Relaxed structures from a DFT study of Si substituting for Ni at the coincidence interface of Pnma NiSi(010) with two sheets of graphene

They can include metastable forms and reference structures, such as a clean host or a free molecule. Learned potentials proposed many of the starting structures, and made any amorphous part.

A periodic cell (C84Ni64Si66), relaxed in r2SCAN+rVV10 with the first 58 atoms held:
214
Lattice="5.0979 5.5565 0 -10.1958 11.1131 0 0.3987 -1.5391 21.9629" pbc="T T T"
C 0.135 -0.316 16.065
C -0.919 0.656 16.063
C 1.834 1.535 16.065
C -0.594 2.065 16.065
C 0.781 2.507 16.068
C -3.021 2.595 16.069
C -1.647 3.036 16.068
C 3.533 3.387 16.069
C 1.106 3.917 16.067
C -1.322 4.446 16.077
C 2.48 4.359 16.07
C 0.053 4.889 16.073
C -3.749 4.976 16.093
C -2.375 5.417 16.093
C 2.805 5.77 16.07
C -4.802 5.947 16.101
C 0.378 6.3 16.075
C 1.752 6.742 16.068
C -2.049 6.828 16.102
C -0.675 7.27 16.094
C -4.477 7.357 16.11
C -3.103 7.799 16.105
C -6.905 7.886 16.104
C -5.531 8.328 16.111
C -0.35 8.68 16.095
C -7.959 8.858 16.09
C 1.024 9.122 16.084
C -2.778 9.209 16.11
C -5.206 9.739 16.106
C -1.403 9.651 16.106
C -3.831 10.181 16.111
C -7.634 10.268 16.077
C -6.26 10.71 16.086
C -1.078 11.061 16.106
C -8.687 11.239 16.065
C -3.506 11.59 16.111
C -2.132 12.033 16.112
C -5.935 12.12 16.08
C -4.56 12.562 16.097
C -6.988 13.09 16.068
C -4.235 13.972 16.084
C -5.289 14.943 16.072
Si -0.189 -0.457 19.531
Si -2.741 3.088 19.543
Si 2.358 3.109 19.535
Si -5.304 5.098 19.546
Si -0.199 5.089 19.543
Si -2.754 8.647 19.548
Si -7.851 8.66 19.534
Si -5.306 10.656 19.54
Ni 0.627 1.664 19.604
Ni -1.927 6.532 19.612
Ni 3.173 6.527 19.611
Ni -4.482 7.213 19.619
Ni 0.625 7.204 19.621
Ni -7.029 12.102 19.615
Ni -1.935 12.096 19.614
Ni -4.481 12.772 19.607
Si -0.61 1.014 0.847
Si -3.172 4.691 0.838
Si 1.93 4.711 0.849
Si -5.727 6.558 0.838
Si -0.614 6.552 0.847
Si -3.175 10.25 0.833
Si -8.269 10.271 0.843
Si -5.723 12.134 0.831
Ni -2.299 2.507 0.875
Ni 0.253 3.205 0.884
Ni -7.404 8.073 0.876
Ni -2.304 8.057 0.859
Ni 0.248 8.745 0.872
Ni -4.858 8.751 0.859
Ni -7.4 13.634 0.874
Ni -4.849 14.323 0.868
Si 1.205 1.936 2.532
Si -1.346 3.784 2.524
Ni -4.774 5.28 2.512
Ni 0.34 5.288 2.535
Ni -2.221 5.962 2.5
Ni 2.895 5.979 2.521
Si -3.913 7.46 2.493
Si 1.198 7.469 2.519
Si -1.362 9.33 2.507
Si -6.455 9.361 2.51
Ni -9.853 10.866 2.521
Ni -4.77 10.857 2.496
Ni -7.307 11.544 2.514
Ni -2.227 11.523 2.51
Si -3.906 13.044 2.511
Si -6.44 14.916 2.516
Ni -2.334 8.043 4.149
Si -3.196 10.22 4.136
Si -0.611 1.012 4.197
Ni -2.299 2.508 4.171
Ni 0.261 3.206 4.191
Si -3.177 4.684 4.163
Si 1.968 4.711 4.197
Si -5.735 6.559 4.158
Si -0.639 6.555 4.173
Ni -7.407 8.089 4.153
Ni -4.865 8.733 4.155
Ni 0.228 8.734 4.162
Si -8.262 10.292 4.195
Si -5.701 12.134 4.171
Ni -7.377 13.645 4.178
Ni -4.846 14.332 4.169
Ni -2.277 11.501 5.742
Ni -4.809 5.239 5.785
Ni 0.348 5.278 5.789
Ni -2.261 5.957 5.825
Si 1.228 7.486 5.83
Si -6.398 9.372 5.81
Ni -4.754 10.866 5.845
Si -3.911 13.067 5.846
Si 1.264 1.965 5.854
Si -1.382 3.799 5.858
Si 3.77 3.79 5.894
Ni 2.891 5.981 5.889
Si -3.931 7.472 5.867
Si -1.398 9.279 5.856
Ni -9.848 10.882 5.851
Ni -7.273 11.579 5.852
Si -5.876 6.512 7.33
Ni 0.279 3.24 7.423
Si -0.669 6.524 7.387
Ni -7.403 8.147 7.363
Ni 0.239 8.695 7.448
Si -0.582 1.087 7.493
Ni -2.321 2.611 7.547
Si -3.159 10.176 7.46
Si -8.215 10.277 7.493
Si -5.674 12.175 7.518
Ni -4.813 14.346 7.504
Ni 2.826 2.604 7.619
Si -3.256 4.767 7.562
Ni -2.35 7.979 7.561
Ni -4.85 8.658 7.625
Si 1.867 4.83 7.656
Ni -5.086 5.167 8.891
Ni 0.447 -0.23 9.01
Ni -0.053 5.192 9.044
Ni 3.015 6.24 9.132
Si -3.922 7.037 9.146
Si 1.034 7.257 9.114
Ni -4.601 10.941 9.069
Ni -7.255 11.536 9.074
Si 1.205 1.878 9.209
Si 3.725 4.091 9.15
Si -6.416 9.493 9.186
Si -3.454 13.025 9.269
Si -0.921 3.007 9.427
Ni -6.245 7.294 9.443
Si -1.042 8.776 9.414
Si -2.252 10.843 9.63
Ni -5.602 13.242 9.595
Si -1.723 6.58 9.75
C 0.149 -0.288 12.702
C 0.473 1.121 12.716
C 1.847 1.564 12.706
C -1.955 1.651 12.741
C -0.58 2.092 12.739
C 2.171 2.974 12.707
C 3.546 3.418 12.696
C 1.119 3.946 12.732
C 3.871 4.827 12.707
C 1.444 5.355 12.739
C 2.818 5.798 12.724
C -6.566 9.325 12.746
C -8.994 9.854 12.706
C -7.619 10.296 12.716
C -4.867 11.176 12.744
C -7.296 11.705 12.703
C -5.92 12.146 12.704
C -5.595 13.558 12.688
C -4.219 14.001 12.715
C -0.255 3.503 12.754
C -2.683 4.033 12.777
C -1.308 4.474 12.782
C -3.735 5.005 12.796
C -0.983 5.883 12.8
C 0.392 6.326 12.774
C -3.412 6.414 12.819
C -5.838 6.943 12.794
C -2.037 6.856 12.824
C -4.463 7.385 12.806
C 0.716 7.737 12.777
C -6.891 7.915 12.768
C 2.091 8.179 12.761
C -1.713 8.267 12.826
C -0.337 8.709 12.804
C -4.139 8.795 12.795
C -2.765 9.237 12.814
C -5.191 9.766 12.76
C -0.012 10.119 12.801
C -2.44 10.648 12.801
C -1.064 11.091 12.809
C -3.494 11.621 12.774
C -3.168 13.029 12.755
Si 1.611 0.404 21.149
Si -0.927 2.231 21.147
Si -3.487 5.938 21.138
Si 1.617 5.94 21.147
Si -6.043 7.803 21.145
Si -0.936 7.794 21.145
Si -3.488 11.51 21.144
Si -6.032 13.361 21.145
Ni -4.373 3.759 21.153
Ni 0.731 3.76 21.153
Ni -1.821 4.416 21.158
Ni 3.284 4.427 21.162
Ni -9.468 9.331 21.15
Ni -4.379 9.326 21.152
Ni -6.924 9.988 21.152
Ni -1.827 9.98 21.155

A periodic cell (C84Ni64Si66), relaxed in r2SCAN+rVV10 with the first 58 atoms held:
214
Lattice="5.0979 5.5565 0 -10.1958 11.1131 0 0.3987 -1.5391 21.9629" pbc="T T T"
C 0.135 -0.316 16.065
C -0.919 0.656 16.063
C 1.834 1.535 16.065
C -0.594 2.065 16.065
C 0.781 2.507 16.068
C -3.021 2.595 16.069
C -1.647 3.036 16.068
C 3.533 3.387 16.069
C 1.106 3.917 16.067
C -1.322 4.446 16.077
C 2.48 4.359 16.07
C 0.053 4.889 16.073
C -3.749 4.976 16.093
C -2.375 5.417 16.093
C 2.805 5.77 16.07
C -4.802 5.947 16.101
C 0.378 6.3 16.075
C 1.752 6.742 16.068
C -2.049 6.828 16.102
C -0.675 7.27 16.094
C -4.477 7.357 16.11
C -3.103 7.799 16.105
C -6.905 7.886 16.104
C -5.531 8.328 16.111
C -0.35 8.68 16.095
C -7.959 8.858 16.09
C 1.024 9.122 16.084
C -2.778 9.209 16.11
C -5.206 9.739 16.106
C -1.403 9.651 16.106
C -3.831 10.181 16.111
C -7.634 10.268 16.077
C -6.26 10.71 16.086
C -1.078 11.061 16.106
C -8.687 11.239 16.065
C -3.506 11.59 16.111
C -2.132 12.033 16.112
C -5.935 12.12 16.08
C -4.56 12.562 16.097
C -6.988 13.09 16.068
C -4.235 13.972 16.084
C -5.289 14.943 16.072
Si -0.189 -0.457 19.531
Si -2.741 3.088 19.543
Si 2.358 3.109 19.535
Si -5.304 5.098 19.546
Si -0.199 5.089 19.543
Si -2.754 8.647 19.548
Si -7.851 8.66 19.534
Si -5.306 10.656 19.54
Ni 0.627 1.664 19.604
Ni -1.927 6.532 19.612
Ni 3.173 6.527 19.611
Ni -4.482 7.213 19.619
Ni 0.625 7.204 19.621
Ni -7.029 12.102 19.615
Ni -1.935 12.096 19.614
Ni -4.481 12.772 19.607
Si -3.158 4.688 0.839
Si -5.728 6.567 0.827
Si -0.607 6.554 0.847
Si -3.182 10.248 0.825
Si -8.288 10.282 0.847
Si -5.74 12.138 0.833
Si -0.612 1.01 0.853
Ni -2.292 2.507 0.877
Ni 0.253 3.206 0.88
Si 1.935 4.72 0.852
Ni -7.415 8.079 0.87
Ni -2.298 8.057 0.86
Ni 0.257 8.745 0.872
Ni -4.862 8.755 0.864
Ni -7.412 13.64 0.882
Ni -4.865 14.329 0.869
Si 1.185 1.948 2.549
Si -1.331 3.773 2.536
Ni -4.762 5.279 2.493
Ni 0.348 5.289 2.529
Ni -2.206 5.958 2.506
Ni 2.9 5.981 2.542
Si -3.906 7.451 2.48
Si 1.217 7.473 2.523
Si -1.352 9.345 2.492
Si -6.475 9.38 2.492
Ni -9.872 10.874 2.543
Ni -4.785 10.869 2.497
Ni -2.236 11.532 2.475
Ni -7.334 11.552 2.526
Si -3.929 13.049 2.505
Si -6.46 14.916 2.532
Si -5.745 6.566 4.118
Ni -2.317 8.048 4.116
Ni -7.424 8.087 4.112
Ni -4.872 8.748 4.107
Si -3.186 10.235 4.111
Ni -2.284 2.511 4.207
Ni 0.256 3.204 4.227
Si -3.153 4.677 4.159
Si 1.949 4.731 4.226
Si -0.612 6.557 4.173
Ni 0.248 8.741 4.157
Si -8.301 10.297 4.208
Si -5.737 12.156 4.163
Ni -7.415 13.66 4.208
Ni -4.871 14.338 4.178
Si -0.606 1.006 4.254
Ni -2.25 11.514 5.732
Ni -4.791 5.266 5.753
Ni 0.34 5.295 5.834
Ni -2.238 5.966 5.794
Si -3.945 7.448 5.769
Si -1.401 9.327 5.777
Si -6.433 9.362 5.758
Ni -4.771 10.864 5.777
Ni -7.31 11.574 5.834
Si -3.9 13.058 5.819
Si -1.343 3.78 5.918
Si 3.755 3.779 5.92
Ni 2.887 6.003 5.939
Si 1.234 7.514 5.856
Ni -9.88 10.895 5.949
Si 1.201 1.981 5.961
Si -5.859 6.456 7.388
Si -0.654 6.621 7.417
Ni -7.383 8.086 7.361
Ni -2.403 8.059 7.388
Ni -4.878 8.683 7.438
Ni 0.203 8.805 7.389
Si -3.198 10.208 7.391
Si -8.164 10.201 7.452
Si -5.67 12.149 7.479
Ni -4.793 14.299 7.496
Ni -2.322 2.625 7.649
Ni 2.8 2.559 7.627
Si -3.269 4.847 7.552
Si 1.878 4.827 7.62
Si -0.733 0.976 7.723
Ni 0.234 3.19 7.654
Ni -5.065 5.175 9.014
Ni -9.701 10.749 8.996
Ni -4.599 10.873 9.045
Ni -7.166 11.403 9.032
Ni 0.227 5.419 9.109
Ni -2.203 6.25 9.092
Si -4.128 7.314 9.136
Si 1.105 7.488 9.123
Si -1.534 4.068 9.179
Si 3.711 4.123 9.172
Si -6.337 9.37 9.211
Si -3.509 12.949 9.235
Si 1.282 1.664 9.268
Si -1.15 8.512 9.347
Ni -6.376 7.197 9.544
Ni -5.641 13.201 9.548
Si -2.271 10.696 9.598
Si 1.464 3.832 9.959
C 0.224 -0.391 12.736
C 0.548 1.019 12.748
C -6.491 9.222 12.748
C -8.919 9.751 12.732
C -7.544 10.193 12.736
C -7.22 11.602 12.739
C -5.845 12.044 12.736
C -5.52 13.455 12.732
C -4.144 13.898 12.737
C -1.88 1.549 12.75
C 1.924 1.46 12.758
C -0.505 1.991 12.754
C 2.25 2.868 12.781
C 3.622 3.314 12.758
C -0.183 3.4 12.774
C 1.194 3.844 12.784
C -2.608 3.93 12.752
C -1.234 4.373 12.764
C 3.947 4.724 12.751
C -3.661 4.902 12.754
C 1.519 5.257 12.785
C 2.894 5.697 12.763
C -0.908 5.782 12.766
C 0.466 6.226 12.774
C -3.336 6.311 12.759
C -5.762 6.84 12.767
C -1.961 6.753 12.762
C -4.388 7.282 12.765
C 0.79 7.635 12.763
C -6.816 7.812 12.758
C 2.165 8.077 12.753
C -1.637 8.163 12.769
C -0.262 8.606 12.766
C -4.064 8.692 12.764
C -2.69 9.134 12.775
C -5.117 9.664 12.753
C 0.062 10.016 12.762
C -2.365 10.544 12.775
C -0.989 10.987 12.775
C -4.792 11.073 12.751
C -3.419 11.517 12.769
C -3.093 12.926 12.757
Si 1.608 0.404 21.148
Si -0.927 2.232 21.145
Si -3.484 5.941 21.139
Si 1.621 5.942 21.148
Si -6.047 7.805 21.146
Si -0.933 7.795 21.145
Si -3.494 11.513 21.145
Si -6.036 13.361 21.147
Ni -4.37 3.76 21.151
Ni 0.732 3.762 21.153
Ni -1.817 4.417 21.159
Ni 3.287 4.428 21.156
Ni -9.472 9.331 21.152
Ni -4.384 9.328 21.154
Ni -6.929 9.989 21.151
Ni -1.832 9.982 21.154

A periodic cell (C84Ni64Si66), relaxed in r2SCAN+rVV10 with the first 58 atoms held:
214
Lattice="5.0979 5.5565 0 -10.1958 11.1131 0 0.3987 -1.5391 21.9629" pbc="T T T"
C 0.135 -0.316 16.065
C -0.919 0.656 16.063
C 1.834 1.535 16.065
C -0.594 2.065 16.065
C 0.781 2.507 16.068
C -3.021 2.595 16.069
C -1.647 3.036 16.068
C 3.533 3.387 16.069
C 1.106 3.917 16.067
C -1.322 4.446 16.077
C 2.48 4.359 16.07
C 0.053 4.889 16.073
C -3.749 4.976 16.093
C -2.375 5.417 16.093
C 2.805 5.77 16.07
C -4.802 5.947 16.101
C 0.378 6.3 16.075
C 1.752 6.742 16.068
C -2.049 6.828 16.102
C -0.675 7.27 16.094
C -4.477 7.357 16.11
C -3.103 7.799 16.105
C -6.905 7.886 16.104
C -5.531 8.328 16.111
C -0.35 8.68 16.095
C -7.959 8.858 16.09
C 1.024 9.122 16.084
C -2.778 9.209 16.11
C -5.206 9.739 16.106
C -1.403 9.651 16.106
C -3.831 10.181 16.111
C -7.634 10.268 16.077
C -6.26 10.71 16.086
C -1.078 11.061 16.106
C -8.687 11.239 16.065
C -3.506 11.59 16.111
C -2.132 12.033 16.112
C -5.935 12.12 16.08
C -4.56 12.562 16.097
C -6.988 13.09 16.068
C -4.235 13.972 16.084
C -5.289 14.943 16.072
Si -0.189 -0.457 19.531
Si -2.741 3.088 19.543
Si 2.358 3.109 19.535
Si -5.304 5.098 19.546
Si -0.199 5.089 19.543
Si -2.754 8.647 19.548
Si -7.851 8.66 19.534
Si -5.306 10.656 19.54
Ni 0.627 1.664 19.604
Ni -1.927 6.532 19.612
Ni 3.173 6.527 19.611
Ni -4.482 7.213 19.619
Ni 0.625 7.204 19.621
Ni -7.029 12.102 19.615
Ni -1.935 12.096 19.614
Ni -4.481 12.772 19.607
Si -3.165 4.692 0.838
Si -5.724 6.568 0.836
Si -0.615 6.558 0.84
Si -3.178 10.255 0.837
Si -5.728 12.129 0.842
Si -0.611 1.005 0.854
Ni -2.293 2.505 0.874
Ni 0.255 3.2 0.877
Si 1.938 4.709 0.853
Ni -7.408 8.076 0.88
Ni -2.301 8.063 0.865
Ni 0.252 8.748 0.866
Ni -4.858 8.757 0.87
Si -8.274 10.275 0.852
Ni -7.404 13.631 0.884
Ni -4.853 14.32 0.87
Si 1.196 1.93 2.539
Si -1.339 3.779 2.523
Ni -4.765 5.286 2.501
Ni 0.342 5.286 2.519
Ni -2.211 5.966 2.503
Ni 2.897 5.97 2.541
Si -3.903 7.465 2.501
Si 1.211 7.472 2.514
Si -1.354 9.341 2.507
Si -6.462 9.367 2.515
Ni -9.859 10.859 2.536
Ni -4.772 10.862 2.511
Ni -7.318 11.542 2.536
Ni -2.225 11.532 2.503
Si -3.914 13.044 2.518
Si -6.445 14.898 2.534
Si -3.179 10.242 4.147
Si -0.594 0.996 4.228
Ni -2.286 2.503 4.179
Ni 0.253 3.187 4.207
Si -3.159 4.686 4.156
Si 1.937 4.696 4.189
Si -5.723 6.564 4.154
Si -0.621 6.564 4.159
Ni -7.409 8.09 4.152
Ni -2.314 8.058 4.155
Ni 0.246 8.746 4.154
Ni -4.858 8.751 4.15
Si -8.286 10.297 4.224
Si -5.719 12.138 4.185
Ni -7.407 13.637 4.213
Ni -4.854 14.327 4.184
Ni -4.756 5.274 5.796
Ni 0.329 5.277 5.806
Ni -2.22 5.961 5.81
Si -3.93 7.466 5.829
Si 1.225 7.503 5.828
Si -1.361 9.336 5.818
Si -6.418 9.375 5.804
Ni -4.759 10.87 5.83
Ni -2.24 11.522 5.764
Si -1.346 3.774 5.867
Si 3.787 3.757 5.896
Ni 2.877 5.966 5.85
Ni -9.882 10.886 5.942
Ni -7.311 11.576 5.873
Si -3.893 13.07 5.857
Si 1.167 1.966 5.958
Si 1.884 4.632 7.438
Si -5.853 6.454 7.411
Si -0.597 6.665 7.356
Ni -7.374 8.121 7.393
Ni -2.361 8.065 7.433
Si -3.176 10.212 7.441
Ni -2.332 2.554 7.493
Ni 0.276 8.794 7.451
Si -8.189 10.247 7.525
Si -5.642 12.139 7.532
Ni -4.798 14.328 7.53
Ni 2.814 2.517 7.588
Si -3.162 4.835 7.593
Ni -4.858 8.671 7.553
Si -0.75 0.966 7.685
Ni 0.156 3.193 7.72
Ni -5.015 5.15 9.022
Si 3.661 4.07 9.142
Ni 2.472 5.996 9.078
Ni -1.952 6.239 9.113
Si -3.975 7.209 9.125
Ni -9.746 10.784 9.066
Ni -4.578 10.914 9.112
Ni -7.197 11.487 9.095
Si 1.239 1.752 9.153
Si 0.289 5.341 9.242
Si -6.371 9.439 9.235
Si -1.63 3.911 9.324
Si -3.445 12.975 9.288
Si 1.45 8.034 9.44
Si -1.021 8.497 9.412
Ni -6.262 7.242 9.511
Si -2.194 10.718 9.596
Ni -5.596 13.241 9.593
C 0.147 -0.322 12.686
C 0.471 1.088 12.692
C 1.846 1.53 12.69
C -1.957 1.617 12.726
C -0.582 2.059 12.709
C 2.17 2.94 12.691
C 3.544 3.384 12.684
C -0.258 3.469 12.723
C 1.117 3.912 12.711
C 3.869 4.793 12.693
C 1.442 5.322 12.728
C 2.816 5.764 12.712
C -6.567 9.291 12.738
C -5.192 9.733 12.748
C -8.995 9.82 12.694
C -7.62 10.262 12.707
C -4.868 11.142 12.735
C -7.297 11.671 12.693
C -5.921 12.112 12.696
C -3.169 12.995 12.745
C -5.597 13.524 12.678
C -4.22 13.967 12.705
C -2.685 3.999 12.772
C -1.311 4.441 12.757
C -3.737 4.97 12.779
C -0.986 5.851 12.769
C 0.389 6.293 12.76
C -3.412 6.38 12.783
C -2.038 6.822 12.784
C -5.839 6.909 12.777
C -4.464 7.351 12.78
C 0.714 7.702 12.775
C -6.892 7.881 12.757
C 2.089 8.145 12.762
C -1.714 8.231 12.792
C -0.339 8.674 12.79
C -4.14 8.761 12.773
C -2.766 9.202 12.788
C -0.014 10.084 12.786
C -2.441 10.613 12.783
C -1.065 11.056 12.79
C -3.495 11.586 12.762
Si 1.612 0.4 21.146
Si -0.927 2.232 21.146
Si -3.484 5.944 21.143
Si 1.621 5.939 21.146
Si -6.044 7.801 21.149
Si -0.936 7.797 21.144
Si -3.489 11.51 21.145
Ni -4.372 3.763 21.153
Ni 0.733 3.76 21.154
Ni -1.82 4.418 21.157
Ni 3.287 4.424 21.161
Ni -9.469 9.328 21.154
Ni -4.38 9.326 21.152
Ni -6.924 9.985 21.155
Ni -1.827 9.982 21.158
Si -6.034 13.357 21.151

A periodic cell (C84Ni65Si65), relaxed in r2SCAN+rVV10 with the first 58 atoms held:
214
Lattice="5.0979 5.5565 0 -10.1958 11.1131 0 0.3987 -1.5391 21.9629" pbc="T T T"
C 0.135 -0.316 16.065
C -0.919 0.656 16.063
C 1.834 1.535 16.065
C -0.594 2.065 16.065
C 0.781 2.507 16.068
C -3.021 2.595 16.069
C -1.647 3.036 16.068
C 3.533 3.387 16.069
C 1.106 3.917 16.067
C -1.322 4.446 16.077
C 2.48 4.359 16.07
C 0.053 4.889 16.073
C -3.749 4.976 16.093
C -2.375 5.417 16.093
C 2.805 5.77 16.07
C -4.802 5.947 16.101
C 0.378 6.3 16.075
C 1.752 6.742 16.068
C -2.049 6.828 16.102
C -0.675 7.27 16.094
C -4.477 7.357 16.11
C -3.103 7.799 16.105
C -6.905 7.886 16.104
C -5.531 8.328 16.111
C -0.35 8.68 16.095
C -7.959 8.858 16.09
C 1.024 9.122 16.084
C -2.778 9.209 16.11
C -5.206 9.739 16.106
C -1.403 9.651 16.106
C -3.831 10.181 16.111
C -7.634 10.268 16.077
C -6.26 10.71 16.086
C -1.078 11.061 16.106
C -8.687 11.239 16.065
C -3.506 11.59 16.111
C -2.132 12.033 16.112
C -5.935 12.12 16.08
C -4.56 12.562 16.097
C -6.988 13.09 16.068
C -4.235 13.972 16.084
C -5.289 14.943 16.072
Si -0.189 -0.457 19.531
Si -2.741 3.088 19.543
Si 2.358 3.109 19.535
Si -5.304 5.098 19.546
Si -0.199 5.089 19.543
Si -2.754 8.647 19.548
Si -7.851 8.66 19.534
Si -5.306 10.656 19.54
Ni 0.627 1.664 19.604
Ni -1.927 6.532 19.612
Ni 3.173 6.527 19.611
Ni -4.482 7.213 19.619
Ni 0.625 7.204 19.621
Ni -7.029 12.102 19.615
Ni -1.935 12.096 19.614
Ni -4.481 12.772 19.607
Si -3.164 4.694 0.846
Si -5.725 6.564 0.837
Si -3.175 10.254 0.836
Si -5.729 12.135 0.838
Si -0.612 1.013 0.856
Ni -2.297 2.509 0.882
Ni 0.252 3.207 0.887
Si 1.931 4.718 0.857
Si -0.614 6.553 0.852
Ni -7.406 8.077 0.875
Ni -2.301 8.061 0.869
Ni 0.252 8.747 0.875
Ni -4.856 8.755 0.869
Si -8.275 10.279 0.851
Ni -7.404 13.639 0.885
Ni -4.854 14.326 0.876
Si 1.198 1.946 2.547
Si -1.342 3.781 2.537
Ni -4.767 5.284 2.508
Ni 0.34 5.292 2.542
Ni -2.214 5.963 2.519
Ni 2.894 5.982 2.54
Si -3.909 7.461 2.5
Si 1.204 7.475 2.528
Si -1.356 9.339 2.51
Si -6.46 9.368 2.51
Ni -9.86 10.872 2.539
Ni -4.77 10.863 2.505
Ni -2.224 11.529 2.505
Ni -7.315 11.551 2.528
Si -3.909 13.045 2.514
Si -6.45 14.918 2.531
Ni -7.409 8.087 4.148
Ni -4.864 8.745 4.148
Si -3.187 10.237 4.145
Si -0.612 1.016 4.221
Ni -2.297 2.516 4.2
Ni 0.255 3.206 4.221
Si -3.17 4.692 4.179
Si 1.946 4.723 4.218
Si -5.731 6.558 4.159
Si -0.627 6.56 4.189
Ni -2.323 8.053 4.151
Ni 0.239 8.745 4.169
Si -8.266 10.29 4.202
Si -5.71 12.147 4.175
Ni -7.393 13.656 4.207
Ni -4.849 14.335 4.171
Ni -4.786 5.264 5.811
Ni 0.332 5.289 5.838
Ni -2.242 5.964 5.832
Si -3.943 7.463 5.836
Si -1.388 9.316 5.823
Si -6.423 9.379 5.8
Ni -4.76 10.871 5.827
Ni -2.254 11.516 5.766
Si 1.223 1.961 5.91
Si -1.369 3.786 5.898
Si 3.792 3.79 5.899
Ni 2.883 5.999 5.896
Si 1.211 7.504 5.858
Ni -9.855 10.883 5.879
Ni -7.286 11.574 5.85
Si -3.899 13.077 5.854
Si -5.876 6.475 7.412
Ni -7.39 8.142 7.388
Si -3.182 10.2 7.444
Si 1.915 4.707 7.549
Si -0.624 6.583 7.463
Ni -2.374 8.038 7.457
Ni -4.878 8.685 7.545
Ni 0.211 8.774 7.452
Si -8.219 10.28 7.518
Si -5.656 12.138 7.525
Ni -4.793 14.334 7.538
Si -0.64 1.052 7.566
Ni 2.848 2.546 7.571
Ni -2.338 2.604 7.603
Ni 0.249 3.198 7.571
Si -3.236 4.804 7.606
Ni -5.054 5.186 9.026
Ni 0.355 5.333 9.046
Ni 2.845 6.062 9.049
Ni 0.418 -0.231 9.052
Si -1.395 3.976 9.146
Ni -2.12 6.17 9.13
Ni -4.593 10.907 9.1
Ni -7.241 11.518 9.091
Si 1.232 1.859 9.161
Si 3.707 4.03 9.178
Si -4.034 7.257 9.154
Si 1.077 7.471 9.217
Si -6.406 9.471 9.216
Si -3.47 12.988 9.275
Si -1.132 8.525 9.409
Ni -6.304 7.278 9.518
Si -2.226 10.759 9.603
Ni -5.608 13.203 9.601
C 0.174 -0.394 12.685
C 0.498 1.016 12.686
C -1.93 1.546 12.689
C 1.872 1.458 12.69
C -0.555 1.988 12.687
C 2.196 2.869 12.684
C 3.57 3.312 12.683
C -0.231 3.397 12.694
C 1.143 3.84 12.687
C -2.658 3.927 12.722
C -1.283 4.369 12.714
C 3.896 4.721 12.684
C -3.71 4.898 12.745
C 1.468 5.25 12.691
C 2.843 5.692 12.684
C -0.959 5.778 12.728
C 0.415 6.221 12.715
C 0.74 7.631 12.729
C 2.115 8.074 12.712
C -6.541 9.22 12.746
C -8.969 9.748 12.701
C -7.594 10.19 12.716
C -4.842 11.071 12.743
C -7.271 11.6 12.7
C -5.895 12.041 12.705
C -5.571 13.453 12.686
C -4.194 13.896 12.714
C -3.386 6.308 12.758
C -2.011 6.749 12.751
C -5.812 6.838 12.775
C -4.438 7.279 12.773
C -6.865 7.81 12.761
C -1.687 8.16 12.768
C -0.312 8.602 12.758
C -4.114 8.689 12.771
C -2.74 9.131 12.781
C -5.166 9.661 12.755
C 0.013 10.013 12.762
C -2.415 10.542 12.781
C -1.039 10.984 12.783
C -3.469 11.515 12.768
C -3.143 12.924 12.753
Si -0.927 2.23 21.149
Si -3.484 5.942 21.143
Si -6.043 7.804 21.147
Si -0.934 7.794 21.147
Si -3.49 11.513 21.146
Si 1.61 0.407 21.152
Ni -4.37 3.761 21.155
Ni 0.731 3.762 21.157
Ni -1.819 4.417 21.161
Ni 3.285 4.427 21.161
Si 1.619 5.942 21.15
Ni -9.47 9.332 21.158
Ni -4.38 9.328 21.156
Ni -6.926 9.989 21.154
Ni -1.828 9.981 21.156
Si -6.033 13.36 21.15
